Relaxed structures: Zn3SiSe

Sheets with different numbers of (0001) layers were taken from layered Zn3SiSe, stacked as in the bulk. Indices refer to the conventional cell of the ordered crystal (P3m1). Each sheet stands free in vacuum, and its atoms and in-plane lattice relaxed.

Zn3SiSe (P3m1), relaxed in r2SCAN+D3(BJ) (VASP):
{"group": "P3m1", "cell": {"a": 4.028, "c": 6.945}, "sites": [["Se", "1b", "1/3", "2/3", 0.8653], ["Si", "1a", 0, 0, 0.2988], ["Zn", "1b", "1/3", "2/3", 0.494], ["Zn", "1c", "2/3", "1/3", 0.346], ["Zn", "1c", "2/3", "1/3", 0.7482]]}

Zn3SiSe (P3m1), relaxed in rev-vdW-DF2 (VASP):
{"group": "P3m1", "cell": {"a": 4.056, "c": 6.935}, "sites": [["Se", "1b", "1/3", "2/3", 0.8766], ["Si", "1a", 0, 0, 0.2807], ["Zn", "1b", "1/3", "2/3", 0.4986], ["Zn", "1c", "2/3", "1/3", 0.3495], ["Zn", "1c", "2/3", "1/3", 0.747]]}

Zn3SiSe (P3m1), relaxed in LDA (SIESTA):
{"group": "P3m1", "cell": {"a": 3.975, "c": 6.622}, "sites": [["Se", "1b", "1/3", "2/3", 0.8896], ["Si", "1a", 0, 0, 0.2722], ["Zn", "1b", "1/3", "2/3", 0.5021], ["Zn", "1c", "2/3", "1/3", 0.3504], ["Zn", "1c", "2/3", "1/3", 0.7381]]}

A sheet of Zn3SiSe (P3m1), 1 layer, relaxed in r2SCAN+D3(BJ) (VASP):
5
Lattice="4.0275 0 0 -2.0138 3.488 0 0 0 17.0039" pbc="T T F"
Se 2.014 1.163 6.519
Zn 0 2.325 7.353
Zn 2.014 1.163 9.094
Zn 0 2.325 10.13
Si 0 0 10.452

A sheet of Zn3SiSe (P3m1), 1 layer, relaxed in rev-vdW-DF2 (VASP):
5
Lattice="4.0592 0 0 -2.0296 3.5154 0 0 0 17.0039" pbc="T T F"
Se 2.03 1.172 6.475
Zn 0 2.344 7.344
Zn 2.03 1.172 9.078
Zn 0 2.344 10.13
Si 0 0 10.521

A sheet of Zn3SiSe (P3m1), 1 layer, relaxed in LDA (SIESTA):
5
Lattice="3.9872 0 0 -1.9936 3.453 0 0 0 17.0039" pbc="T T F"
Se 1.994 1.151 6.514
Zn 0 2.302 7.461
Zn 1.994 1.151 9.044
Zn 0 2.302 10.059
Si 0 0 10.471

A sheet of Zn3SiSe (P3m1), 2 layers, relaxed in r2SCAN+D3(BJ) (VASP):
10
Lattice="4.0275 0 0 -2.0138 3.4879 0 0 0 23.8452" pbc="T T F"
Se 2.014 1.163 6.439
Zn 0 2.325 7.266
Zn 2.014 1.163 9.022
Zn 0 2.325 10.047
Si 0 0 10.383
Se 2.014 1.163 13.437
Zn 0 2.325 14.255
Zn 2.014 1.163 16.016
Zn 0 2.325 17.069
Si 0 0 17.369

A sheet of Zn3SiSe (P3m1), 2 layers, relaxed in rev-vdW-DF2 (VASP):
10
Lattice="4.0616 0 0 -2.0308 3.5175 0 0 0 23.8452" pbc="T T F"
Se 2.031 1.172 6.425
Zn 0 2.345 7.289
Zn 2.031 1.172 9.037
Zn 0 2.345 10.061
Si 0 0 10.516
Se 2.031 1.172 13.343
Zn 0 2.345 14.225
Zn 2.031 1.172 15.961
Zn 0 2.345 17.037
Si 0 0 17.408

A sheet of Zn3SiSe (P3m1), 2 layers, relaxed in LDA (SIESTA):
10
Lattice="3.9875 0 0 -1.9938 3.4533 0 0 0 23.8452" pbc="T T F"
Se 1.994 1.151 6.628
Zn 0 2.302 7.573
Zn 1.994 1.151 9.164
Zn 0 2.302 10.165
Si 0 0 10.626
Se 1.994 1.151 13.208
Zn 0 2.302 14.187
Zn 1.994 1.151 15.76
Zn 0 2.302 16.79
Si 0 0 17.202

A sheet of Zn3SiSe (P3m1), 3 layers, relaxed in r2SCAN+D3(BJ) (VASP):
15
Lattice="4.0247 0 0 -2.0124 3.4855 0 0 0 30.6865" pbc="T T F"
Se 2.012 1.162 6.402
Zn 0 2.324 7.231
Zn 2.012 1.162 8.986
Zn 0 2.324 10.008
Si 0 0 10.353
Se 2.012 1.162 13.349
Zn 0 2.324 14.182
Zn 2.012 1.162 15.921
Zn 0 2.324 16.949
Si 0 0 17.303
Se 2.012 1.162 20.323
Zn 0 2.324 21.148
Zn 2.012 1.162 22.894
Zn 0 2.324 23.951
Si 0 0 24.265

A sheet of Zn3SiSe (P3m1), 3 layers, relaxed in rev-vdW-DF2 (VASP):
15
Lattice="4.0616 0 0 -2.0308 3.5175 0 0 0 30.6865" pbc="T T F"
Se 2.031 1.172 6.369
Zn 0 2.345 7.235
Zn 2.031 1.172 8.978
Zn 0 2.345 10.002
Si 0 0 10.458
Se 2.031 1.172 13.292
Zn 0 2.345 14.181
Zn 2.031 1.172 15.918
Zn 0 2.345 16.955
Si 0 0 17.403
Se 2.031 1.172 20.247
Zn 0 2.345 21.124
Zn 2.031 1.172 22.861
Zn 0 2.345 23.935
Si 0 0 24.306

A sheet of Zn3SiSe (P3m1), 3 layers, relaxed in LDA (SIESTA):
15
Lattice="3.9866 0 0 -1.9933 3.4525 0 0 0 30.6865" pbc="T T F"
Se 1.993 1.151 6.729
Zn 0 2.302 7.677
Zn 1.993 1.151 9.263
Zn 0 2.302 10.265
Si 0 0 10.728
Se 1.993 1.151 13.326
Zn 0 2.302 14.31
Zn 1.993 1.151 15.888
Zn 0 2.302 16.893
Si 0 0 17.363
Se 1.993 1.151 19.945
Zn 0 2.302 20.921
Zn 1.993 1.151 22.498
Zn 0 2.302 23.52
Si 0 0 23.939
